Relaxed structures from a DFT study of CH2N(C)CH2 adsorbed on Ni-terminated δ-Ni2Si(100) (axes b < a < c)

They can include metastable forms and reference structures, such as a clean host or a free molecule. Learned potentials proposed many of the starting structures, and made any amorphous part.

A slab (C3H4NNi48Si24), relaxed in rev-vdW-DF2 with the first 32 atoms held:
80
Lattice="10.2355 0 0 -0.551 10.2207 0 0 0 22.5" pbc="T T F"
Ni 0.311 1.679 6
Ni 7.85 4.234 6
Ni 5.154 6.789 6
Ni 2.457 9.344 6
Ni 4.737 0.949 6.646
Ni 2.041 3.504 6.646
Ni 9.58 6.059 6.646
Ni 6.883 8.614 6.646
Si 9.008 0.055 6.872
Si 6.311 2.61 6.872
Si 3.615 5.165 6.872
Si 0.918 7.72 6.872
Si 2.542 1.332 7.232
Si -0.155 3.887 7.232
Si 7.384 6.443 7.232
Si 4.687 8.998 7.232
Ni 8.507 2.226 7.459
Ni 5.81 4.782 7.459
Ni 3.114 7.337 7.459
Ni 0.417 9.892 7.459
Ni 6.777 0.401 8.104
Ni 4.081 2.956 8.104
Ni 1.384 5.511 8.104
Ni 8.923 8.067 8.104
Ni 0.762 2.154 8.508
Ni 8.3 4.709 8.508
Ni 5.604 7.264 8.508
Ni 2.907 9.819 8.508
Ni 9.268 0.329 9.154
Ni 6.571 2.884 9.154
Ni 3.874 5.439 9.154
Ni 1.178 7.994 9.154
Si 2.304 3.76 9.326
Si 9.83 6.324 9.339
Si 7.126 8.894 9.329
Si 4.998 1.222 9.362
Si 3.362 7.593 9.728
Si 8.735 2.479 9.792
Si 6.052 5.037 9.792
Si 0.658 10.148 9.757
Ni 2.779 1.569 9.944
Ni 0.091 4.14 9.923
Ni 7.629 6.71 9.939
Ni 4.909 9.251 9.946
Ni 7.18 0.863 10.541
Ni 4.526 3.375 10.522
Ni 1.884 5.94 10.542
Ni 9.305 8.617 10.608
Ni 0.343 1.668 11.039
Ni 7.941 4.326 11.047
Ni 2.482 9.323 11.039
Ni 5.052 6.815 11.112
Ni 6.812 8.573 11.54
Ni 4.69 0.902 11.601
Ni 2.005 3.481 11.553
Ni 9.607 6.077 11.589
Si 0.923 7.739 11.753
Si 3.596 5.084 12.121
Ni 8.474 2.223 12.21
Ni 5.824 4.717 12.202
Si 8.365 10.215 12.201
Si 2.508 1.328 12.269
Si 6.225 2.498 12.322
Si -0.148 3.884 12.266
Si 7.345 6.428 12.263
Si 4.625 8.948 12.294
Ni 0.397 9.896 12.469
Ni 3.031 7.298 12.597
Ni 6.734 0.325 12.892
Ni 4.031 2.932 12.879
Ni 1.432 5.451 12.976
Ni 8.77 8.024 12.973
C 1.616 7.081 13.827
C 1.013 9.365 14.308
N 0.764 7.932 14.414
H 2.087 9.545 14.427
C 9.64 7.534 14.684
H 9.592 6.467 14.917
H 0.421 9.908 15.058
H 9.191 8.165 15.464

A slab (C3H4NNi48Si24), relaxed in rev-vdW-DF2 with the first 32 atoms held:
80
Lattice="10.2355 0 0 -0.551 10.2207 0 0 0 22.5" pbc="T T F"
Ni 0.311 1.679 6
Ni 7.85 4.234 6
Ni 5.154 6.789 6
Ni 2.457 9.344 6
Ni 4.737 0.949 6.646
Ni 2.041 3.504 6.646
Ni 9.58 6.059 6.646
Ni 6.883 8.614 6.646
Si 9.008 0.055 6.872
Si 6.311 2.61 6.872
Si 3.615 5.165 6.872
Si 0.918 7.72 6.872
Si 2.542 1.332 7.232
Si -0.155 3.887 7.232
Si 7.384 6.443 7.232
Si 4.687 8.998 7.232
Ni 8.507 2.226 7.459
Ni 5.81 4.782 7.459
Ni 3.114 7.337 7.459
Ni 0.417 9.892 7.459
Ni 6.777 0.401 8.104
Ni 4.081 2.956 8.104
Ni 1.384 5.511 8.104
Ni 8.923 8.067 8.104
Ni 0.762 2.154 8.508
Ni 8.3 4.709 8.508
Ni 5.604 7.264 8.508
Ni 2.907 9.819 8.508
Ni 9.268 0.329 9.154
Ni 6.571 2.884 9.154
Ni 3.874 5.439 9.154
Ni 1.178 7.994 9.154
Si 4.99 1.221 9.338
Si 2.293 3.77 9.316
Si 9.838 6.326 9.338
Si 7.149 8.895 9.41
Si 8.757 2.441 9.777
Si 6.054 5.025 9.789
Si 3.344 7.594 9.789
Si 0.617 10.153 9.777
Ni 2.779 1.585 9.943
Ni 0.085 4.138 9.944
Ni 7.615 6.684 9.941
Ni 4.916 9.242 9.941
Ni 7.13 0.847 10.51
Ni 4.508 3.411 10.517
Ni 1.815 5.963 10.518
Ni 9.349 8.442 10.51
Ni 5.224 6.863 11.036
Ni 0.439 1.813 11.067
Ni 7.933 4.181 11.084
Ni 2.401 9.424 11.083
Ni 4.682 0.946 11.576
Ni 2.106 3.572 11.556
Ni 9.579 6.003 11.576
Ni 6.882 8.613 11.656
Ni 8.527 2.026 12.17
Si 6.302 2.571 12.157
Ni 5.822 4.788 12.191
Ni 3.119 7.348 12.191
Si 0.88 7.708 12.157
Ni 0.216 9.9 12.169
Si 3.603 5.152 12.331
Si 7.414 6.392 12.261
Si 4.635 9.025 12.261
Si 2.563 1.382 12.352
Si -0.106 3.91 12.353
Ni 6.642 0.42 12.937
C 10.102 1.209 12.93
Ni 4.165 2.992 12.87
Ni 1.416 5.597 12.87
Ni 8.949 7.932 12.937
Si 8.207 10.011 12.913
N 0.464 1.837 14.031
C 1.843 1.474 14.245
C 0.032 3.196 14.246
H 1.928 0.459 14.663
H 9.251 3.229 14.669
H 2.341 2.193 14.911
H 0.727 3.73 14.909

A slab (C3H4NNi48Si24), relaxed in rev-vdW-DF2 with the first 32 atoms held:
80
Lattice="10.2355 0 0 -0.551 10.2207 0 0 0 22.5" pbc="T T F"
Ni 0.311 1.679 6
Ni 7.85 4.234 6
Ni 5.154 6.789 6
Ni 2.457 9.344 6
Ni 4.737 0.949 6.646
Ni 2.041 3.504 6.646
Ni 9.58 6.059 6.646
Ni 6.883 8.614 6.646
Si 9.008 0.055 6.872
Si 6.311 2.61 6.872
Si 3.615 5.165 6.872
Si 0.918 7.72 6.872
Si 2.542 1.332 7.232
Si -0.155 3.887 7.232
Si 7.384 6.443 7.232
Si 4.687 8.998 7.232
Ni 8.507 2.226 7.459
Ni 5.81 4.782 7.459
Ni 3.114 7.337 7.459
Ni 0.417 9.892 7.459
Ni 6.777 0.401 8.104
Ni 4.081 2.956 8.104
Ni 1.384 5.511 8.104
Ni 8.923 8.067 8.104
Ni 0.762 2.154 8.508
Ni 8.3 4.709 8.508
Ni 5.604 7.264 8.508
Ni 2.907 9.819 8.508
Ni 9.268 0.329 9.154
Ni 6.571 2.884 9.154
Ni 3.874 5.439 9.154
Ni 1.178 7.994 9.154
Si 9.826 6.324 9.288
Si 4.995 1.219 9.354
Si 2.292 3.777 9.392
Si 7.145 8.879 9.403
Si 8.732 2.467 9.767
Si 6.045 5.015 9.773
Si 3.358 7.577 9.788
Si 0.644 10.155 9.78
Ni 2.774 1.582 9.934
Ni 4.918 9.236 9.931
Ni 0.08 4.146 9.957
Ni 7.632 6.689 9.985
Ni 7.173 0.793 10.519
Ni 4.463 3.386 10.529
Ni 1.814 5.959 10.541
Ni 9.344 8.532 10.53
Ni 0.354 1.781 11.043
Ni 7.946 4.319 10.998
Ni 5.233 6.824 11.037
Ni 2.5 9.392 11.024
Ni 9.648 6.102 11.525
Ni 4.704 0.917 11.589
Ni 1.956 3.542 11.659
Ni 6.914 8.504 11.668
Ni 8.43 2.177 12.1
Si 0.965 7.751 12.149
Si 8.942 0.003 12.239
Ni 5.786 4.7 12.154
Ni 3.177 7.336 12.206
Ni 0.402 9.938 12.196
Si 2.519 1.368 12.269
Si 6.215 2.507 12.283
Si 3.585 5.099 12.261
Si 4.728 8.989 12.269
Si 9.996 3.885 12.385
Si 7.383 6.291 12.377
Ni 6.762 0.36 12.903
Ni 4.041 2.931 12.908
Ni 1.469 5.636 12.938
Ni 9.065 8.096 12.928
C 8.716 6.434 13.667
C 9.247 4.146 14.246
H 8.178 3.915 14.286
N 9.457 5.584 14.406
C 0.59 5.933 14.708
H 9.806 3.583 15.004
H 0.66 6.97 15.046
H 1.02 5.23 15.434
